Relaxed structures: R-3m Bi3Se4(0001) on Fm-3m BaF2(111)

7 cells of Bi3Se4(0001) on 7 of BaF2(111), with [14-50] along [2-31]; the film is strained by +0.6% and +0.6% in the plane and −0.9% along its normal. The learned potential PET-MAD placed the film on the substrate, for up to three pairs of terminations. DFT then relaxed up to 6 Å on each side of the interface, with the rest of the substrate held and the rest of the film rigid, and the same atoms of each slab alone.

The interface (42 Ba, 21 Bi, 84 F and 28 Se atoms), relaxed in r2SCAN+rVV10:
175
Lattice="-2.1762 11.3079 0 -8.7048 -7.5386 0 0 0 46.08" pbc="T T F"
F -6.528 -3.771 6.984
F -8.704 -0.002 6.984
F -4.352 -0.002 6.984
F -6.528 3.768 6.984
F -2.176 3.768 6.984
F -4.352 7.537 6.984
F -2.176 11.306 6.984
Ba -8.708 -2.518 7.809
Ba -4.355 -2.518 7.809
Ba -6.532 1.251 7.809
Ba -2.179 1.251 7.809
Ba -8.708 5.02 7.809
Ba -4.355 5.02 7.809
Ba -2.179 8.79 7.809
F -8.706 -5.029 8.716
F -6.529 -1.26 8.716
F -2.177 -1.26 8.716
F -8.706 2.509 8.716
F -4.353 2.509 8.716
F -6.529 6.278 8.716
F -2.177 6.278 8.716
F -8.704 -2.511 10.453
F -4.352 -2.511 10.453
F -6.528 1.258 10.453
F -2.175 1.258 10.453
F -8.704 5.028 10.453
F -4.352 5.028 10.453
F -2.175 8.797 10.453
Ba -8.709 -5.026 11.362
Ba -6.533 -1.257 11.362
Ba -2.181 -1.257 11.362
Ba -8.709 2.512 11.362
Ba -4.357 2.512 11.362
Ba -6.533 6.282 11.362
Ba -2.181 6.282 11.362
F -6.529 -3.769 12.264
F -8.705 0 12.264
F -4.352 0 12.264
F 0 0 12.264
F -6.529 3.769 12.264
F -2.176 3.769 12.264
F -4.352 7.539 12.264
F -8.705 -5.026 14.041
F -6.529 -1.256 14.041
F -2.176 -1.256 14.041
F -8.705 2.513 14.041
F -4.352 2.513 14.041
F -6.529 6.282 14.041
F -2.176 6.282 14.041
Ba -6.529 -3.769 14.929
Ba -8.705 0 14.929
Ba -4.352 0 14.929
Ba 0 0 14.929
Ba -6.529 3.769 14.929
Ba -2.176 3.769 14.929
Ba -4.352 7.539 14.929
F -8.705 -2.513 15.817
F -4.352 -2.513 15.817
F -6.529 1.256 15.817
F -2.176 1.256 15.817
F -8.705 5.026 15.817
F -4.352 5.026 15.817
F -2.176 8.795 15.817
F -6.529 -3.769 17.594
F -8.705 0 17.594
F -4.352 0 17.594
F 0 0 17.594
F -6.529 3.769 17.594
F -2.176 3.769 17.594
F -4.352 7.539 17.594
Ba -8.705 -2.513 18.483
Ba -4.352 -2.513 18.483
Ba -6.529 1.256 18.483
Ba -2.176 1.256 18.483
Ba -8.705 5.026 18.483
Ba -4.352 5.026 18.483
Ba -2.176 8.795 18.483
F -8.705 -5.026 19.371
F -6.529 -1.256 19.371
F -2.176 -1.256 19.371
F -8.705 2.513 19.371
F -4.352 2.513 19.371
F -6.529 6.282 19.371
F -2.176 6.282 19.371
F -8.705 -2.513 21.148
F -4.352 -2.513 21.148
F -6.529 1.256 21.148
F -2.176 1.256 21.148
F -8.705 5.026 21.148
F -4.352 5.026 21.148
F -2.176 8.795 21.148
Ba -8.703 -5.031 22.049
Ba -6.532 -1.259 22.048
Ba -2.177 -1.254 22.048
Ba -4.357 2.513 22.049
Ba -6.525 6.28 22.048
Ba -2.174 6.286 22.049
Ba -8.705 2.513 22.054
F -6.525 -3.774 22.952
F -8.702 0.004 22.968
F -4.357 -0.001 22.952
F -6.534 3.769 22.969
F -2.177 3.769 22.955
F -4.351 7.543 22.952
F -2.174 11.303 22.968
F -8.698 -5.047 24.688
F -6.529 -1.258 24.689
F -2.177 -1.254 24.689
F -8.704 2.512 24.697
F -4.373 2.517 24.688
F -6.525 6.28 24.689
F -2.163 6.299 24.688
Ba -6.51 -3.787 25.598
Ba -8.703 0.001 25.617
Ba -4.375 -0.008 25.598
Ba -6.53 3.769 25.617
Ba -2.177 3.77 25.578
Ba -4.347 7.561 25.598
Ba -2.177 11.305 25.617
F -8.677 -2.551 26.322
F -2.226 1.255 26.332
F -4.331 5.069 26.336
F -4.351 -2.516 26.448
F -6.54 1.268 26.443
F -8.71 5.005 26.438
F -2.158 8.801 26.443
Se -8.69 2.463 29.12
Se -5.89 -4.515 29.188
Se -9.373 -1.802 29.202
Se -5.265 -0.25 29.189
Se -1.147 1.414 29.201
Se -4.656 3.998 29.199
Se -4.048 8.384 29.189
Bi -4.325 -2.573 30.531
Bi -7.764 0.134 30.523
Bi -7.115 4.394 30.524
Bi -2.425 10.365 30.519
Bi -8.338 -4.177 30.563
Bi -3.691 1.714 30.552
Bi -3.097 6.051 30.556
Se -6.827 -2.179 32.517
Se -2.776 -0.611 32.517
Se -6.198 2.105 32.486
Se -2.174 3.713 32.506
Se -9.631 4.792 32.49
Se -5.613 6.399 32.515
Se -1.546 8.016 32.49
Bi -5.886 -4.553 34.101
Bi -9.306 -1.861 34.101
Bi -5.265 -0.246 34.101
Bi -1.223 1.37 34.101
Bi -8.684 2.447 34.101
Bi -4.643 4.062 34.101
Bi -4.021 8.37 34.101
Se -8.376 -4.195 35.717
Se -4.335 -2.579 35.717
Se -7.754 0.113 35.717
Se -3.713 1.728 35.717
Se -7.133 4.421 35.717
Se -3.091 6.036 35.717
Se -2.469 10.344 35.717
Bi -6.817 -2.226 37.686
Bi -2.776 -0.611 37.686
Bi -10.237 0.466 37.686
Bi -6.195 2.081 37.686
Bi -2.154 3.697 37.686
Bi -9.615 4.774 37.686
Bi -5.574 6.389 37.686
Se -5.889 -4.559 39.062
Se -9.308 -1.867 39.062
Se -5.267 -0.252 39.062
Se -1.225 1.364 39.062
Se -8.687 2.441 39.062
Se -4.645 4.056 39.062
Se -4.023 8.364 39.062

The strained slab of R-3m Bi3Se4(0001) alone (21 Bi and 28 Se atoms), relaxed in r2SCAN+rVV10:
49
Lattice="-2.1762 11.3079 0 -8.7048 -7.5386 0 0 0 23.04" pbc="T T F"
Se -5.896 -4.534 6.592
Se -9.315 -1.841 6.592
Se -5.274 -0.226 6.592
Se -1.233 1.39 6.592
Se -8.694 2.467 6.592
Se -4.652 4.082 6.591
Se -4.031 8.39 6.592
Bi -8.362 -4.185 7.948
Bi -4.32 -2.569 7.948
Bi -7.74 0.123 7.948
Bi -3.699 1.739 7.948
Bi -7.118 4.431 7.948
Bi -3.077 6.046 7.948
Bi -2.455 10.354 7.948
Se -6.836 -2.202 9.912
Se -2.795 -0.587 9.912
Se -6.214 2.106 9.913
Se -2.173 3.721 9.913
Se -9.634 4.798 9.912
Se -5.593 6.413 9.912
Se -1.551 8.029 9.912
Bi -5.892 -4.545 11.518
Bi -9.312 -1.853 11.518
Bi -5.27 -0.238 11.518
Bi -1.229 1.378 11.518
Bi -8.69 2.455 11.518
Bi -4.649 4.07 11.518
Bi -4.027 8.378 11.518
Se -8.382 -4.187 13.135
Se -4.34 -2.571 13.135
Se -7.76 0.121 13.135
Se -3.719 1.736 13.135
Se -7.138 4.429 13.135
Se -3.097 6.044 13.135
Se -2.475 10.352 13.135
Bi -6.823 -2.218 15.104
Bi -2.782 -0.603 15.104
Bi -10.243 0.474 15.104
Bi -6.201 2.089 15.104
Bi -2.16 3.705 15.104
Bi -9.621 4.782 15.104
Bi -5.58 6.397 15.104
Se -5.895 -4.551 16.479
Se -9.314 -1.859 16.479
Se -5.273 -0.244 16.479
Se -1.231 1.372 16.479
Se -8.693 2.449 16.479
Se -4.651 4.064 16.479
Se -4.029 8.372 16.479
